Relaxed structures: Cmc21 Mg2PN3(100) on Pnma LaGaO3(110)

2 cells of Mg2PN3(100) on 1 of LaGaO3(110), with [010] along [001]; the film is strained by +1.5% and −2.2% in the plane and +0.4% along its normal. The learned potential PET-MAD placed the film on the substrate, for up to three pairs of terminations. DFT then relaxed up to 6 Å on each side of the interface, with the rest of the substrate held and the rest of the film rigid, and the same atoms of each slab alone.

The strained slab of Cmc21 Mg2PN3(100) alone (32 Mg, 48 N and 16 P atoms), relaxed in r2SCAN+rVV10:
96
Lattice="5.5103 0 0 0 9.5152 0 0 0 30.72" pbc="T T F"
Mg 0.295 1.318 6.553
N 3.811 1.627 6.645
Mg 3.977 3.696 6.551
N 0.461 4.005 6.646
Mg 0.295 6.075 6.553
N 3.811 6.384 6.645
Mg 3.977 8.454 6.551
N 0.461 8.763 6.646
P 3.045 1.288 8.026
P 1.228 3.667 8.027
P 3.045 6.046 8.026
P 1.228 8.425 8.027
N 1.514 1.989 8.053
N 2.758 4.368 8.052
N 1.514 6.747 8.053
N 2.758 9.125 8.052
N 3.805 1.64 9.415
N 0.468 4.021 9.416
N 3.805 6.398 9.415
N 0.468 8.779 9.416
Mg 0.317 1.37 9.658
Mg 3.956 3.746 9.655
Mg 0.317 6.127 9.658
Mg 3.956 8.504 9.655
Mg 3.067 1.366 11.326
Mg 1.201 3.747 11.328
Mg 3.067 6.123 11.326
Mg 1.201 8.504 11.328
N 1.054 1.653 11.561
N 3.217 4.015 11.556
N 1.054 6.411 11.561
N 3.217 8.773 11.556
P 0.276 1.29 12.925
N 4.26 1.987 12.927
P 3.988 3.667 12.927
N 0.001 4.374 12.926
P 0.276 6.047 12.925
N 4.26 6.745 12.927
P 3.988 8.425 12.927
N 0.001 9.132 12.926
N 1.055 1.655 14.29
N 3.215 4.014 14.296
N 1.055 6.413 14.29
N 3.215 8.771 14.296
Mg 3.068 1.371 14.525
Mg 1.2 3.745 14.519
Mg 3.068 6.129 14.525
Mg 1.2 8.503 14.519
Mg 0.315 1.373 16.196
Mg 3.956 3.744 16.201
Mg 0.315 6.13 16.196
Mg 3.956 8.502 16.201
N 3.809 1.653 16.43
N 0.462 4.015 16.425
N 3.809 6.411 16.43
N 0.462 8.773 16.425
P 3.031 1.29 17.795
N 1.505 1.987 17.796
P 1.233 3.667 17.796
N 2.756 4.374 17.795
P 3.031 6.047 17.795
N 1.505 6.745 17.796
P 1.233 8.425 17.796
N 2.756 9.132 17.795
N 3.81 1.655 19.159
N 0.46 4.014 19.165
N 3.81 6.413 19.159
N 0.46 8.771 19.165
Mg 0.313 1.371 19.394
Mg 3.955 3.745 19.388
Mg 0.313 6.129 19.394
Mg 3.955 8.503 19.388
Mg 3.077 1.371 21.06
Mg 1.199 3.748 21.063
Mg 3.077 6.129 21.06
Mg 1.199 8.506 21.063
N 1.056 1.639 21.297
N 3.219 4.021 21.293
N 1.056 6.397 21.297
N 3.219 8.778 21.293
P 0.296 1.29 22.688
N 4.274 1.991 22.664
P 3.975 3.67 22.686
N 5.509 4.369 22.664
P 0.296 6.048 22.688
N 4.274 6.749 22.664
P 3.975 8.428 22.686
N 5.509 9.127 22.664
N 1.06 1.627 24.065
N 3.209 4.005 24.061
N 1.06 6.384 24.065
N 3.209 8.762 24.061
Mg 3.05 1.317 24.166
Mg 1.219 3.697 24.169
Mg 3.05 6.075 24.166
Mg 1.219 8.455 24.169

The interface (18 Ga, 18 La, 32 Mg, 48 N, 54 O and 16 P atoms), relaxed in r2SCAN+rVV10:
186
Lattice="5.5103 0 0 0 9.5152 0 0 0 53.76" pbc="T T F"
O 2.406 6.041 7.116
La 0.14 6.249 7.248
O 4.608 8.413 7.191
O 4.757 4.139 7.379
Ga 3.097 4.709 8.171
Ga 5.481 9.45 8.368
O 1.237 1.104 9.011
La 2.917 7.907 9.197
O 4.123 5.893 9.268
La 0.02 3.222 9.418
O 3.028 3.272 9.386
O 0.554 7.936 9.386
O 4.084 0.525 9.468
O 1.294 5.295 9.476
Ga 2.732 1.595 10.32
Ga 0.038 6.351 10.514
O 4.102 7.419 11.327
O 2.372 0.034 11.537
La 5.49 0.003 11.544
O 1.475 2.617 11.488
O 4.228 2.115 11.604
O 5.122 4.748 11.569
La 2.717 4.785 11.578
O 1.328 6.92 11.835
Ga 0 3.183 12.669
Ga 2.755 7.941 12.669
O 4.277 8.883 13.505
La 2.784 1.526 13.691
O 1.233 4.294 13.744
O 3.137 6.325 13.75
O 0.382 1.625 13.831
O 3.988 3.656 13.836
La 0.028 6.424 13.89
O 1.522 8.583 14.076
Ga 0 0.01 14.911
Ga 2.755 4.767 14.911
O 3.988 0.952 15.747
La 5.482 3.11 15.933
O 1.522 5.878 15.987
O 5.129 7.91 15.992
O 2.374 3.209 16.073
O 4.277 5.24 16.078
La 2.727 8.009 16.132
O 1.233 0.652 16.318
Ga 2.755 1.594 17.154
Ga 0 6.352 17.154
O 4.277 2.536 17.989
La 2.784 4.695 18.175
O 1.233 7.463 18.229
O 3.137 9.494 18.234
O 0.382 4.794 18.315
O 3.988 6.825 18.321
La 0.028 0.078 18.374
O 1.522 2.236 18.56
Ga 0 3.178 19.396
Ga 2.755 7.936 19.396
O 3.988 4.12 20.232
La 5.482 6.279 20.417
O 5.129 1.563 20.476
O 1.522 9.047 20.471
La 2.727 1.662 20.616
O 2.374 6.378 20.558
O 4.277 8.409 20.563
O 1.233 3.821 20.802
Ga 0.018 9.512 21.632
Ga 2.725 4.781 21.657
O 4.169 5.789 22.492
O 1.302 1.073 22.666
La 2.79 7.931 22.708
O 4.07 0.594 22.838
La 0.002 3.188 22.759
O 3.124 3.167 22.799
O 0.384 7.958 22.753
O 1.387 5.287 22.988
Ga 5.459 6.352 23.821
Ga 2.758 1.587 23.972
O 1.355 2.602 24.825
O 4.164 7.466 24.812
O 4.95 4.727 24.926
O 2.433 9.424 24.863
La 5.501 9.498 24.894
La 2.595 4.756 25.119
O 1.355 6.807 25.056
O 4.193 2.052 25.374
Ga 5.493 3.198 25.962
Ga 2.506 7.964 26.048
O 0.998 4.216 27.037
O 0.907 8.609 26.977
O 3.093 6.548 27.092
La 5.449 6.395 27.153
Mg 1.138 9.286 28.822
Mg 3.121 1.795 29.01
Mg 1.329 4.023 28.976
Mg 2.892 6.863 29.035
N 1.055 1.777 29.142
N 3.361 3.855 29.082
N 3.161 8.95 29.127
N 1.04 6.208 29.228
N 4.219 6.047 30.422
N 0.011 8.408 30.382
P 4.015 4.332 30.46
P 0.24 6.726 30.519
P 3.999 9.141 30.509
N 4.311 1.283 30.608
P 0.315 2.007 30.562
N 0.034 3.672 30.635
N 1.106 1.579 31.901
N 3.204 4.086 31.864
N 0.984 6.461 31.926
N 3.264 8.683 31.87
Mg 3.078 1.973 32.138
Mg 3.071 6.596 32.114
Mg 1.221 8.982 32.079
Mg 1.199 4.362 32.151
Mg 0.326 1.891 33.787
Mg 3.965 4.293 33.798
Mg 0.298 6.699 33.834
Mg 3.954 9.04 33.784
N 3.812 1.626 34.032
N 0.465 4.021 34.027
N 3.812 6.383 34.032
N 0.465 8.779 34.027
N 1.508 1.292 35.398
P 3.034 1.989 35.396
N 2.759 3.662 35.397
P 1.236 4.369 35.398
N 1.508 6.049 35.398
P 3.034 6.747 35.396
N 2.759 8.42 35.397
P 1.236 9.127 35.398
N 3.813 1.624 36.761
N 0.462 4.023 36.767
N 3.813 6.381 36.761
N 0.462 8.78 36.767
Mg 0.316 1.908 36.996
Mg 3.958 4.291 36.99
Mg 0.316 6.665 36.996
Mg 3.958 9.049 36.99
Mg 3.073 1.906 38.667
Mg 1.203 4.292 38.672
Mg 3.073 6.664 38.667
Mg 1.203 9.05 38.672
N 1.057 1.626 38.901
N 3.22 4.021 38.896
N 1.057 6.383 38.901
N 3.22 8.779 38.896
N 4.263 1.292 40.267
P 0.278 1.989 40.266
N 0.004 3.662 40.266
P 3.991 4.369 40.267
N 4.263 6.049 40.267
P 0.278 6.747 40.266
N 0.004 8.42 40.266
P 3.991 9.127 40.267
N 1.058 1.624 41.63
N 3.218 4.023 41.636
N 1.058 6.381 41.63
N 3.218 8.78 41.636
Mg 3.071 1.908 41.865
Mg 1.203 4.291 41.859
Mg 3.071 6.665 41.865
Mg 1.203 9.049 41.859
Mg 0.325 1.907 43.531
Mg 3.957 4.288 43.534
Mg 0.325 6.665 43.531
Mg 3.957 9.046 43.534
N 3.814 1.639 43.768
N 0.467 4.016 43.764
N 3.814 6.397 43.768
N 0.467 8.773 43.764
N 1.522 1.288 45.135
N 2.757 3.667 45.135
N 1.522 6.045 45.135
N 2.757 8.425 45.135
P 3.055 1.989 45.159
P 1.223 4.367 45.157
P 3.055 6.746 45.159
P 1.223 9.124 45.157
N 3.818 1.652 46.536
N 0.457 4.032 46.532
N 3.818 6.41 46.536
N 0.457 8.789 46.532
Mg 0.298 1.962 46.636
Mg 3.978 4.339 46.64
Mg 0.298 6.719 46.636
Mg 3.978 9.097 46.64

The interface (18 Ga, 18 La, 32 Mg, 48 N, 54 O and 16 P atoms), relaxed in r2SCAN+rVV10:
186
Lattice="5.5103 0 0 0 9.5152 0 0 0 53.76" pbc="T T F"
O 5.397 8.693 6.865
La 0.134 6.468 7.231
O 2.514 6.509 7.439
O 0.97 4.206 7.57
Ga 0.012 0.022 8.405
Ga 2.568 4.84 8.395
O 4.361 5.676 9.107
O 1.175 1.106 9.325
O 4.014 0.464 9.423
O 3.152 3.285 9.38
La 2.814 7.848 9.402
O 0.387 7.913 9.431
La 0.051 3.336 9.486
O 1.58 5.501 9.888
Ga 2.762 1.634 10.367
Ga 0.005 6.353 10.602
O 3.995 7.277 11.389
O 2.408 0.038 11.636
La 5.508 0.012 11.596
O 1.499 2.657 11.582
O 4.237 2.099 11.689
O 5.149 4.754 11.664
La 2.75 4.775 11.8
O 1.208 7.063 11.977
Ga 0 3.183 12.77
Ga 2.755 7.941 12.77
O 4.277 8.883 13.606
La 2.784 1.526 13.792
O 1.233 4.294 13.845
O 0.382 1.625 13.932
O 3.988 3.656 13.937
O 3.137 6.325 13.851
La 0.028 6.424 13.991
O 1.522 8.583 14.177
Ga 0 0.01 15.012
Ga 2.755 4.767 15.012
O 3.988 0.952 15.848
La 5.482 3.11 16.034
O 1.522 5.878 16.087
O 5.129 7.91 16.093
O 2.374 3.209 16.174
O 4.277 5.24 16.179
La 2.727 8.009 16.233
O 1.233 0.652 16.419
Ga 2.755 1.594 17.255
Ga 0 6.352 17.255
O 4.277 2.536 18.09
La 2.784 4.695 18.276
O 1.233 7.463 18.33
O 3.137 9.494 18.335
O 0.382 4.794 18.416
O 3.988 6.825 18.421
La 0.028 0.078 18.475
O 1.522 2.236 18.661
Ga 0 3.178 19.497
Ga 2.755 7.936 19.497
O 3.988 4.12 20.332
La 5.482 6.279 20.518
O 5.129 1.563 20.577
O 1.522 9.047 20.572
La 2.727 1.662 20.717
O 2.374 6.378 20.658
O 4.277 8.409 20.664
O 1.233 3.821 20.903
Ga 5.502 0.002 21.749
Ga 2.763 4.756 21.728
O 4.278 5.673 22.553
O 0.349 7.939 22.817
La 2.763 7.89 22.765
O 3.986 0.482 22.924
O 1.254 1.079 22.889
O 3.119 3.132 22.864
La 0.023 3.19 22.899
O 1.543 5.405 23.101
Ga 0.029 6.347 23.899
Ga 2.784 1.553 24.143
O 3.996 7.19 24.76
O 5.194 4.728 24.949
La 0.008 9.338 25.015
O 4.436 2.018 25.088
La 2.785 4.906 25.093
O 1.62 2.766 25.184
O 1.258 7.098 25.22
O 2.415 9.462 25.211
Ga 0.014 3.151 26.013
Ga 2.937 7.916 26.234
O 4.564 8.487 27.052
O 2.694 6.248 27.168
La 0.115 6.299 27.329
O 5.145 4.013 27.492
Mg 4.421 8.765 29.099
Mg 2.572 1.423 29.229
Mg 4.551 3.439 29.212
Mg 2.8 5.883 29.165
N 2.368 8.857 29.26
N 4.625 1.429 29.398
N 2.55 3.814 29.371
N 4.674 6.519 29.431
N 1.504 6.682 30.617
N 0.2 4.338 30.682
P 5.476 6.021 30.745
P 1.712 8.392 30.653
P 5.402 1.196 30.793
N 1.4 1.943 30.826
P 1.726 3.607 30.75
N 0.183 9.051 30.817
N 4.628 1.612 32.147
N 2.475 4.035 32.114
N 4.738 6.322 32.143
N 2.515 8.659 32.057
Mg 4.506 3.732 32.339
Mg 2.661 6.135 32.319
Mg 2.641 1.256 32.353
Mg 4.526 8.408 32.36
Mg 5.407 1.323 34.027
Mg 1.77 3.699 34.016
Mg 5.426 6.055 34.05
Mg 1.766 8.443 34.01
N 1.92 1.582 34.251
N 5.267 3.978 34.255
N 1.92 6.34 34.251
N 5.267 8.735 34.255
P 2.691 1.234 35.621
N 4.214 1.941 35.621
P 4.488 3.615 35.62
N 2.963 4.312 35.621
P 2.691 5.992 35.621
N 4.214 6.699 35.621
P 4.488 8.372 35.62
N 2.963 9.07 35.621
N 1.917 1.581 36.99
N 5.268 3.98 36.984
N 1.917 6.338 36.99
N 5.268 8.737 36.984
Mg 5.413 1.312 37.214
Mg 1.771 3.696 37.219
Mg 5.413 6.07 37.214
Mg 1.771 8.454 37.219
Mg 2.658 1.311 38.896
Mg 4.528 3.698 38.89
Mg 2.658 6.069 38.896
Mg 4.528 8.455 38.89
N 4.675 1.582 39.12
N 2.512 3.978 39.124
N 4.675 6.34 39.12
N 2.512 8.735 39.124
P 5.446 1.234 40.49
N 1.459 1.941 40.49
P 1.733 3.615 40.489
N 0.208 4.312 40.49
P 5.446 5.992 40.49
N 1.459 6.699 40.49
P 1.733 8.372 40.489
N 0.208 9.07 40.49
N 4.672 1.581 41.859
N 2.513 3.98 41.853
N 4.672 6.338 41.859
N 2.513 8.737 41.853
Mg 2.658 1.312 42.083
Mg 4.526 3.696 42.088
Mg 2.658 6.07 42.083
Mg 4.526 8.454 42.088
Mg 5.412 1.315 43.758
Mg 1.78 3.696 43.755
Mg 5.412 6.073 43.758
Mg 1.78 8.454 43.755
N 1.922 1.588 43.987
N 5.269 3.964 43.991
N 1.922 6.346 43.987
N 5.269 8.722 43.991
P 2.678 1.237 45.38
N 4.212 1.936 45.359
P 4.509 3.615 45.382
N 2.977 4.316 45.358
P 2.678 5.995 45.38
N 4.212 6.694 45.359
P 4.509 8.373 45.382
N 2.977 9.074 45.358
N 1.912 1.572 46.755
N 5.273 3.951 46.759
N 1.912 6.33 46.755
N 5.273 8.709 46.759
Mg 5.432 1.265 46.863
Mg 1.753 3.642 46.86
Mg 5.432 6.022 46.863
Mg 1.753 8.4 46.86
